Relaxed crystal structures

AgTi3S6 (P-31m), relaxed in r2SCAN:
{"group": "P-31m", "cell": {"a": 5.949, "c": 6.398}, "sites": [["Ti", "1a", 0, 0, 0], ["Ti", "2c", "1/3", "2/3", 0], ["Ag", "1b", 0, 0, 0.5], ["S", "6k", 0.337, 0, 0.2221]]}

LiMg5Ti12O30 (Amm2), relaxed in r2SCAN:
{"group": "Amm2", "cell": {"a": 10.001, "b": 11.172, "c": 9.754}, "sites": [["Li", "2a", 0, 0, 0.1853], ["Mg", "4d", 0, 0.3345, 0.1946], ["Mg", "2b", 0.5, 0, 0.8031], ["Mg", "4e", 0.5, 0.3344, 0.8037], ["Ti", "4c", 0.3153, 0, 0.1312], ["Ti", "8f", 0.3173, 0.3332, 0.133], ["Ti", "4c", 0.1818, 0, 0.8698], ["Ti", "8f", 0.1821, 0.334, 0.8683], ["O", "2a", 0, 0, 0.7828], ["O", "4d", 0, 0.3322, 0.7901], ["O", "2b", 0.5, 0, 0.2157], ["O", "4e", 0.5, 0.3326, 0.217], ["O", "4c", 0.1379, 0, 0.0465], ["O", "8f", 0.1374, 0.3335, 0.0476], ["O", "4c", 0.3634, 0, 0.9527], ["O", "8f", 0.3632, 0.3327, 0.9539], ["O", "4c", 0.1899, 0, 0.3179], ["O", "8f", 0.1866, 0.333, 0.3141], ["O", "4c", 0.3132, 0, 0.6856], ["O", "8f", 0.3113, 0.3337, 0.687]]}

LiZn5Ti12O30 (Amm2), relaxed in r2SCAN:
{"group": "Amm2", "cell": {"a": 10.082, "b": 11.149, "c": 9.74}, "sites": [["Li", "2a", 0, 0, 0.1869], ["Zn", "4d", 0, 0.3353, 0.1895], ["Zn", "2b", 0.5, 0, 0.8089], ["Zn", "4e", 0.5, 0.3354, 0.8106], ["Ti", "4c", 0.312, 0, 0.133], ["Ti", "8f", 0.3169, 0.3332, 0.1318], ["Ti", "4c", 0.1845, 0, 0.8694], ["Ti", "8f", 0.179, 0.3346, 0.8644], ["O", "2a", 0, 0, 0.7813], ["O", "4d", 0, 0.3275, 0.788], ["O", "2b", 0.5, 0, 0.2181], ["O", "4e", 0.5, 0.3308, 0.2175], ["O", "4c", 0.1384, 0, 0.046], ["O", "8f", 0.1384, 0.3356, 0.0464], ["O", "4c", 0.3626, 0, 0.9536], ["O", "8f", 0.3614, 0.3308, 0.953], ["O", "4c", 0.1907, 0, 0.3161], ["O", "8f", 0.1924, 0.3346, 0.314], ["O", "4c", 0.3155, 0, 0.6825], ["O", "8f", 0.3079, 0.3336, 0.6851]]}

Ti18O17N13 (Amm2), relaxed in r2SCAN:
{"group": "Amm2", "cell": {"a": 9.821, "b": 11.467, "c": 9.739}, "sites": [["Ti", "2a", 0, 0, 0.197], ["Ti", "4d", 0, 0.3383, 0.1966], ["Ti", "2b", 0.5, 0, 0.7987], ["Ti", "4e", 0.5, 0.3336, 0.7973], ["Ti", "4c", 0.3047, 0, 0.1367], ["Ti", "8f", 0.304, 0.3334, 0.1394], ["Ti", "4c", 0.1903, 0, 0.8516], ["Ti", "8f", 0.1954, 0.334, 0.854], ["N", "2a", 0, 0, 0.7524], ["O", "4d", 0, 0.3352, 0.7541], ["O", "2b", 0.5, 0, 0.2446], ["O", "4e", 0.5, 0.3334, 0.245], ["O", "4c", 0.1317, 0, 0.0421], ["O", "8f", 0.1325, 0.3335, 0.0414], ["O", "4c", 0.3686, 0, 0.9518], ["O", "8f", 0.3684, 0.3338, 0.9513], ["N", "4c", 0.1748, 0, 0.3041], ["N", "8f", 0.1753, 0.3321, 0.3038], ["N", "4c", 0.3269, 0, 0.6888], ["N", "8f", 0.3276, 0.3336, 0.688]]}

AgTi2O5 (Cmcm), relaxed in r2SCAN:
{"group": "Cmcm", "cell": {"a": 3.702, "b": 10.285, "c": 10.352}, "sites": [["Ag", "4c", 0, 0.1723, 0.25], ["Ti", "8f", 0, 0.1366, 0.5696], ["O", "4c", 0, 0.8316, 0.25], ["O", "8f", 0, 0.0437, 0.0991], ["O", "8f", 0, 0.3058, 0.0582]]}

LiZn5Ti12O30 (Cm), relaxed in r2SCAN:
{"group": "Cm", "cell": {"a": 9.702, "b": 11.145, "c": 10.167, "beta": 90.53}, "sites": [["Ti", "2a", 0.19, 0, 0.01], ["Li", "2a", 0.1375, 0, 0.3297], ["Zn", "4b", 0.1798, 0.3355, 0.0081], ["Zn", "2a", 0.8058, 0, 0.5119], ["Zn", "4b", 0.8049, 0.3379, 0.5018], ["Ti", "2a", 0.1308, 0, 0.6866], ["Ti", "4b", 0.1363, 0.3273, 0.3208], ["Ti", "4b", 0.1275, 0.3328, 0.6895], ["Ti", "2a", 0.87, 0, 0.1857], ["Ti", "2a", 0.8589, 0, 0.8277], ["Ti", "4b", 0.8615, 0.3336, 0.1986], ["Ti", "4b", 0.8596, 0.3314, 0.8207], ["O", "2a", 0.7745, 0, 0.0029], ["O", "4b", 0.7639, 0.3391, 0.0049], ["O", "2a", 0.2183, 0, 0.5263], ["O", "4b", 0.21, 0.3332, 0.514], ["O", "2a", 0.046, 0, 0.1311], ["O", "2a", 0.0419, 0, 0.8802], ["O", "4b", 0.0429, 0.3347, 0.1491], ["O", "4b", 0.0372, 0.3352, 0.8707], ["O", "2a", 0.9287, 0, 0.362], ["O", "2a", 0.9466, 0, 0.651], ["O", "4b", 0.9539, 0.3352, 0.3687], ["O", "4b", 0.9436, 0.3357, 0.647], ["O", "2a", 0.3154, 0, 0.1724], ["O", "2a", 0.3019, 0, 0.8286], ["O", "4b", 0.3135, 0.3321, 0.1856], ["O", "4b", 0.3101, 0.3328, 0.8189], ["O", "2a", 0.6962, 0, 0.3187], ["O", "2a", 0.6793, 0, 0.7056], ["O", "4b", 0.6923, 0.3287, 0.3182], ["O", "4b", 0.6734, 0.3318, 0.7084]]}
